Relaxed surfaces of MoTe3O9 (P31c)

Miller indices refer to the conventional cell with roughly a = 9.5 Å, c = 9.4 Å. A slab's termination, or an adsorbate's site, needn't be the most stable one. Unless it was free, the lattice is the bulk crystal's, which may come from another functional.

A (10-10) slab (8 Mo, 72 O and 24 Te atoms), relaxed in PBEsol:
104
Lattice="9.4169 0 0 0 9.3404 0 0 0 30.9455" pbc="T T F"
O 4.056 8.219 7.142
O 0.782 0.967 7.383
O 5.548 3.382 8.119
Te 5.818 1.47 8.22
O 3.639 1.704 8.157
O 7.821 1.933 8.198
Te 3.473 3.6 8.164
O 1.377 3.413 8.382
Te 2.81 8.427 8.411
Mo 0.197 2.009 8.601
O 2.44 6.47 8.742
O 7.449 7.634 8.901
Te 7.098 5.813 9.214
O 5.357 5.94 9.905
O 8.691 3.6 9.999
O 3.518 3.949 10.039
O 4.046 8.498 9.954
O 0.638 1.098 10.066
O 5.733 1.253 10.069
Te 1.646 5.89 10.45
O 0.888 7.661 10.611
O 8.009 6.188 10.918
Te 8.326 8.165 10.926
O 3.182 1.359 11.227
O 6.174 3.806 11.239
Mo 4.766 0.029 11.415
Mo 4.7 4.748 11.428
O 3.188 6.15 11.461
O 6.264 8.42 11.582
Te 8.441 3.534 11.832
Te 1.556 1.138 12.096
O 0.997 3.004 12.104
O 8.078 1.658 12.168
O 5.376 1.392 12.726
O 3.89 3.802 12.713
O 5.542 5.972 12.668
O 3.815 8.519 12.69
O 0.684 5.75 12.771
O 8.648 8.06 12.843
Te 6.887 1.192 13.832
O 2.351 1.664 13.915
O 1.509 8.108 14.043
Mo 9.415 6.724 14.056
O 7.809 5.852 14.226
O 7.214 3.034 14.289
Te 2.498 3.573 14.324
Te 5.733 5.831 14.553
O 3.689 6.314 14.645
Te 3.257 8.192 14.732
O 5.908 7.693 14.991
O 3.976 3.489 15.437
O 5.551 1.223 15.477
O 0.843 5.893 15.469
O 8.685 8.159 15.509
O 1.199 3.023 15.955
Te 7.966 3.522 16.213
O 8.398 1.644 16.3
Te 1.024 1.16 16.393
Te 7.206 8.243 16.622
O 3.1 1.182 16.719
O 2.506 7.704 16.656
Mo 4.706 2.054 16.889
O 6.217 3.438 16.903
O 7.059 6.334 17.03
Te 2.178 5.862 17.113
O 3.939 3.39 18.102
O 5.392 1.08 18.174
O 0.667 6.063 18.219
O 8.599 8.472 18.233
O 0.833 1.302 18.277
O 8.524 3.849 18.255
Te 6.264 5.808 18.849
O 3.369 6.328 18.777
O 5.706 7.674 18.841
Te 3.732 8.204 19.114
O 1.556 3.75 19.363
Mo 9.409 0.078 19.517
O 7.896 1.48 19.484
Mo 0.057 4.7 19.531
O 7.89 6.029 19.718
O 1.465 8.476 19.706
O 3.3 1.518 20.028
Te 3.618 3.495 20.02
O 5.596 2.991 20.334
Te 6.354 1.22 20.495
O 5.346 5.768 20.879
O 1.025 5.923 20.876
O 3.982 8.27 20.946
O 8.226 8.619 20.906
O 0.648 1.27 21.041
O 8.755 3.828 20.992
Te 2.39 1.142 21.732
O 2.74 2.964 22.045
O 7.148 1.8 22.203
Mo 4.906 6.679 22.345
Te 7.518 3.757 22.534
O 6.085 8.083 22.563
Te 1.109 6.14 22.726
O 3.112 6.604 22.747
O 8.348 6.374 22.788
O 0.84 8.052 22.827
Te 8.182 8.27 22.782
O 5.49 5.637 23.563
O 8.765 3.549 23.803

A (10-11) slab (8 Mo, 72 O and 24 Te atoms), relaxed in PBEsol with the first 40 atoms held:
104
Lattice="9.4169 0 0 4.7085 12.3997 0 0 0 26.9121" pbc="T T F"
O 11.813 8.116 11.221
O 6.293 4.603 11.356
Te 6.904 0.982 11.542
O 10.395 3.48 11.503
Te 8.321 4.079 11.61
O 5.355 7.116 11.842
O 2.396 1.287 11.941
O 7.219 9.368 11.861
Mo 4.708 5.189 12.006
Te 11.945 9.796 12.163
Te 10.934 6.546 12.271
O 4.007 3.597 12.507
O 8.044 6.95 12.556
O 10.277 12.284 12.855
O 3.181 6.112 12.992
O 7.219 2.09 13.096
O 4.007 8.989 13.433
Te 2.529 2.447 13.479
O 10.395 7.978 13.453
Te 5.704 11.653 13.522
O 13.102 12.123 13.732
O 10.12 5.249 13.811
O 5.589 5.375 13.836
O 7.854 11.483 13.772
Te 8.321 8.165 14.031
O 3.982 1.609 14.331
O 1.22 0.976 14.371
Mo 9.417 12.099 14.431
O 6.293 7.983 14.585
Te 7.985 1.198 14.909
O 7.854 4.27 14.933
O 10.12 10.503 14.895
O 5.589 10.545 15.016
Te 5.704 4.044 15.136
Mo 4.708 8.707 15.078
O 6.225 0.709 15.362
O 8.627 6.891 15.382
Mo 9.417 5.005 15.455
O 3.826 7.184 15.5
O 3.685 4.316 15.573
O 10.133 4.934 6.6
O 4.641 1.75 7.357
Te 5.781 4.741 7.586
O 3.652 5.052 7.572
O 5.465 10.084 7.575
Te 11.864 12.359 7.597
O 10.594 10.881 7.671
O 7.785 5.023 7.798
Mo 9.588 4.865 8.199
O 5.58 6.323 8.634
O 13.357 12.02 8.636
O 9.987 3.183 8.674
Te 3.478 6.438 8.834
O 12.525 9.451 8.757
O 10.823 6.076 8.923
O 6.423 0.897 9.017
O 5.584 3.534 9.015
Te 10.508 9.455 9.015
Mo 4.583 1.792 9.07
Mo 4.801 10.183 9.125
O 8.447 9.779 9.316
O 3.756 0.183 9.355
O 3.009 2.746 9.594
O 5.526 8.715 9.847
O 6.157 11.359 10
O 8.709 5.229 10.215
Te 1.354 2.065 10.272
O 3.654 5.381 10.449
O 8.08 2.431 10.631
O 10.6 10.496 10.589
Te 7.925 11.051 10.655
O 5.312 1.804 10.975
Te 6.918 7.67 10.951
O 13.309 10.569 11.17
O 12.581 9.815 15.812
O 10.269 3.504 15.88
Te 10.888 9.162 16.24
O 10.898 6.102 16.337
O 8.666 12.242 16.292
O 5.923 5.33 16.624
O 8.486 9.61 16.623
O 8.434 0.286 16.797
Te 3.225 5.705 16.903
O 5.411 8.729 16.963
Te 2.521 2.388 17.148
O 6.278 2.874 17.295
O 8.595 5.148 17.381
Te 7.082 8.067 17.561
O 10.823 10.575 17.717
O 6.416 11.68 17.709
Te 8.255 11.082 17.838
O 2.597 4.072 18.007
O 11.896 8.251 18.131
Mo 0.077 0.085 18.191
O 1.001 1.767 18.165
Te 6.973 4.828 18.259
O 3.771 1.667 18.504
O 4.243 10.554 18.495
Te 5.749 1.594 18.642
O 6.462 6.645 18.858
O 7.35 9.39 18.896
Te 12.042 9.85 19.071
O 8.617 0.501 19.597
O 5.96 2.681 20.059

A (10-12) slab (12 Mo, 108 O and 36 Te atoms), relaxed in PBEsol with the first 56 atoms held:
156
Lattice="9.4169 0 0 0 18.7957 0 0 0 26.8762" pbc="T T F"
O 7.889 5.426 11.347
O 8.044 15.523 11.343
O 3.181 14.589 11.481
O 7.219 18.036 11.476
Te 6.226 4.634 11.63
Te 7.985 9.319 11.687
Te 2.529 18.342 11.901
O 6.225 8.709 11.955
O 0.703 13.506 11.973
O 5.589 13.617 12.038
O 0.647 4.102 12.105
O 3.336 4.834 12.083
Te 2.196 3.138 12.487
O 0.978 16.202 12.526
O 3.918 7.617 12.58
O 7.854 12.213 12.713
Te 5.704 11.934 12.831
O 4.007 17.163 12.838
O 8.534 7.675 12.89
O 7.104 3.296 12.963
Te 8.321 16.189 13.134
O 5.686 5.511 13.267
O 0.86 11.157 13.318
O 3.685 12.048 13.333
O 0.86 1.671 13.369
Mo 0 12.738 13.447
O 1.584 6.62 13.494
Te 3.612 6.042 13.563
O 6.293 15.837 13.598
Te 5.704 0.857 13.793
O 7.854 0.614 13.974
O 8.627 14.544 13.995
O 3.685 1.232 14.145
Te 2.196 9.653 14.138
O 3.826 14.782 14.202
O 2.51 3.677 14.317
O 8.715 5.294 14.254
Mo 0 6.962 14.301
Mo 4.708 16.36 14.301
O 7.104 9.984 14.515
O 1.517 13.452 14.62
O 5.929 12.429 14.687
O 0.703 18.117 14.714
Mo 0 0.981 14.797
Te 7.237 3.889 14.796
O 0.647 8.836 14.775
O 5.589 18.117 14.842
Te 6.226 8.158 14.994
Te 3.276 12.913 15.011
O 5.929 2.208 15.159
O 8.69 2.819 15.327
O 8.69 12.265 15.3
O 3.336 8.446 15.395
O 3.181 17.144 15.399
O 7.889 7.512 15.534
O 2.51 10.959 15.529
O 3.736 3.916 6.941
O 2.629 12.783 6.943
O 1.995 16.753 7.54
Te 1.444 11.647 7.627
O 5.534 1.653 7.84
O 5.375 11.173 7.993
O 1.045 2.086 8.071
O 8.123 12.018 8.083
Te 6.929 10.381 8.363
O 6.015 4.805 8.535
Te 3.504 16.941 8.482
O 3.303 0.185 8.632
Te 3.892 4.474 8.62
Te 0.931 0.41 8.661
O 8.676 14.756 8.734
O 8.632 5.626 8.874
O 2.48 10.399 8.882
O 3.637 14.775 8.941
Te 6.878 6.452 8.968
O 8.324 0.399 9.261
Mo 4.882 1.141 9.292
O 5.525 8.693 9.33
O 6.174 13.621 9.336
O 5.66 18.219 9.347
O 1.516 4.225 9.432
O 1.095 12.457 9.414
Te 8.169 13.255 9.608
O 3.991 2.824 9.681
Te 1.045 7.896 9.8
O 3.125 7.668 9.99
Te 6.98 16.825 9.997
O 8.565 3.07 10.141
O 8.335 8.176 10.132
O 3.945 12.364 10.185
Mo 4.661 14.087 10.228
Mo 0.083 4.598 10.298
O 7.259 10.686 10.292
O 2.526 16.991 10.385
O 5.65 6.467 10.549
O 6.246 1.762 10.585
Te 2.389 11.234 10.623
O 5.417 15.883 10.559
O 1.158 0.578 10.655
Mo 4.61 8.338 10.794
O 0.899 6.394 10.876
Te 8.02 1.177 10.968
Te 1.466 15.159 10.965
O 1.132 9.323 11.055
O 3.926 9.96 11.221
O 3.911 0.607 11.298
Te 1.506 16.374 15.654
Te 3.242 2.238 15.751
Te 7.183 11.346 15.929
O 1.498 1.606 15.981
O 5.395 6.469 16.034
O 8.066 16.67 16.043
O 0.817 6.507 16.114
O 5.353 15.916 16.126
O 8.555 0.51 16.602
O 5.677 9.152 16.567
Te 6.933 15.008 16.64
O 3.866 0.631 16.938
Te 1.188 4.91 17.028
O 3.17 5.366 16.975
O 8.575 9.974 16.955
Te 3.707 9.197 17.143
O 2.319 14.929 17.075
O 5.674 4.153 17.168
O 1.016 17.139 17.364
O 8.301 4.717 17.487
O 5.516 13.537 17.452
Mo 4.816 5.904 17.654
O 1.72 8.81 17.725
Te 8.266 17.736 17.659
Te 0.583 12.745 17.883
O 8.175 12.882 17.888
Te 6.93 3.042 18.067
O 4.082 7.585 18.142
O 3.22 12.013 18.168
O 6.309 18.518 18.225
O 2.602 2.954 18.3
Mo 0.178 9.497 18.302
O 7.195 15.854 18.288
O 3.829 16.89 18.326
Mo 4.505 18.541 18.336
O 6.467 6.413 18.513
O 0.871 5.649 18.757
Mo 4.459 13.061 18.821
Te 2.198 15.649 18.845
O 5.396 2.275 19.021
O 0.535 11.094 19.128
Te 8.183 5.732 19.166
O 0.92 14.071 19.216
O 4.388 4.944 19.338
O 8.789 8.36 19.305
O 3.636 14.543 19.603
Te 3.771 3.158 19.689
O 7.373 3.976 19.72
O 3.855 0.442 19.778
O 5.34 12.194 19.979

A (11-20) slab (12 Mo, 108 O and 36 Te atoms), relaxed in PBEsol with the first 64 atoms held:
156
Lattice="9.3404 0 0 0 16.3106 0 0 0 28.6847" pbc="T T F"
O 5.901 1.319 11.821
O 6.012 6.765 11.765
O 1.342 9.546 11.765
O 1.231 14.991 11.821
O 5.901 4.027 11.978
O 1.342 6.9 11.998
O 6.012 9.411 11.998
O 1.231 12.284 11.978
O 3.051 0.745 12.095
Te 1.194 5.045 12.113
Te 5.865 11.265 12.113
O 7.721 15.566 12.095
O 3.051 4.552 12.338
O 7.721 11.759 12.338
Te 1.194 0.693 12.635
O 8.171 2.682 12.634
O 3.501 13.629 12.634
Te 5.865 15.617 12.635
O 3.799 8.051 12.702
O 8.469 8.26 12.702
Te 5.865 5.738 13.313
Te 1.194 10.572 13.313
O 1.686 2.517 13.514
O 6.356 13.794 13.514
Te 3.572 2.912 13.646
O 7.721 5.297 13.628
O 3.051 11.014 13.628
Te 8.242 13.398 13.646
O 6.012 0.135 14.298
O 1.231 5.346 14.263
O 5.901 10.964 14.263
O 1.342 16.176 14.298
Te 8.242 3.344 14.394
Te 3.572 12.967 14.394
O 6.356 7.411 14.453
O 1.686 8.9 14.453
Te 8.242 7.724 14.73
Te 3.572 8.587 14.73
O 6.356 3.261 14.803
O 1.686 13.05 14.803
O 8.469 1.32 14.943
O 3.799 14.991 14.943
O 3.501 6.732 15.036
O 8.171 9.579 15.036
O 3.799 1.424 15.125
O 3.501 4.105 15.1
O 8.171 12.206 15.1
O 8.469 14.886 15.125
Mo 4.668 0 15.826
Mo 9.339 0 15.826
Mo 2.128 5.437 15.826
Mo 6.798 10.874 15.826
O 1.342 1.391 16.473
O 1.231 6.836 16.529
O 5.901 9.475 16.529
O 6.012 14.92 16.473
O 6.012 1.256 16.707
O 1.231 4.129 16.686
O 5.901 12.182 16.686
O 1.342 15.055 16.707
Te 5.865 3.11 16.821
O 7.721 7.41 16.804
O 3.051 8.9 16.804
Te 1.194 13.201 16.821
O 6.33 1.412 6.883
O 1.66 14.898 6.883
O 7.63 3.841 7.44
O 2.959 12.47 7.44
Te 1.203 1.02 7.594
Te 5.898 3.022 7.583
O 7.689 6.917 7.621
O 3.019 9.394 7.621
Te 1.228 13.288 7.583
Te 5.873 15.29 7.594
O 0.978 2.785 7.894
O 5.648 13.526 7.894
O 3.784 5.733 8.035
Te 5.777 7.016 7.953
Te 1.107 9.294 7.953
O 8.454 10.578 8.035
O 8.856 0.185 8.115
O 4.186 16.126 8.115
Te 8.269 5.229 8.753
Te 3.599 11.082 8.753
O 6.249 5.442 9.015
O 1.578 10.869 9.015
O 1.114 8.16 9.445
O 5.784 8.151 9.445
O 1.898 0.638 9.47
O 5.823 2.59 9.503
O 1.153 13.721 9.503
O 6.568 15.672 9.47
Te 3.585 5.042 9.763
Te 8.255 11.269 9.763
Te 3.73 0.329 10.011
Te 8.4 15.982 10.011
O 1.684 4.964 10.088
O 6.354 11.346 10.088
O 7.99 4.007 10.293
O 3.32 12.304 10.293
O 8.253 1.481 10.416
O 3.67 6.819 10.443
O 8.34 9.492 10.443
O 3.583 14.83 10.416
O 8.484 6.702 10.466
O 3.814 9.609 10.466
Mo 6.856 2.741 11.132
Mo 0.015 8.078 11.143
Mo 4.686 8.233 11.143
Mo 2.186 13.57 11.132
O 7.729 3.552 17.006
O 3.059 12.759 17.006
Te 5.879 7.321 17.236
Te 1.208 8.989 17.236
O 3.489 5.52 17.384
O 8.159 10.79 17.384
O 8.492 0.2 17.485
O 3.821 16.11 17.485
Te 1.169 2.427 18.042
Te 5.839 13.884 18.042
O 3.062 2.837 18.202
O 6.345 5.613 18.169
O 1.674 10.698 18.169
O 7.732 13.473 18.202
Te 8.27 5.095 18.465
Te 3.6 11.216 18.465
O 5.653 2.867 18.922
O 0.983 13.444 18.922
O 1.256 8.1 18.963
O 5.926 8.211 18.963
Te 3.311 4.708 19.102
Te 7.982 11.603 19.102
O 1.762 0.802 19.175
O 6.432 15.509 19.175
Te 3.665 0.528 19.317
Te 8.336 15.783 19.317
O 1.491 4.694 19.381
O 6.161 11.616 19.381
O 8.09 3.789 19.719
O 3.42 12.522 19.719
O 8.265 6.588 19.955
O 3.595 9.723 19.955
O 8.158 1.182 20.119
O 3.62 6.791 20.057
O 8.291 9.52 20.057
O 3.487 15.128 20.119
Mo 9.249 8.06 20.266
Mo 4.579 8.25 20.266
Mo 6.6 2.367 20.432
Mo 1.93 13.944 20.432
O 5.504 1.105 20.933
O 0.833 15.206 20.933
O 6.455 3.431 21.73
O 1.785 12.88 21.73
O 0.57 8.013 21.811
O 5.241 8.298 21.811
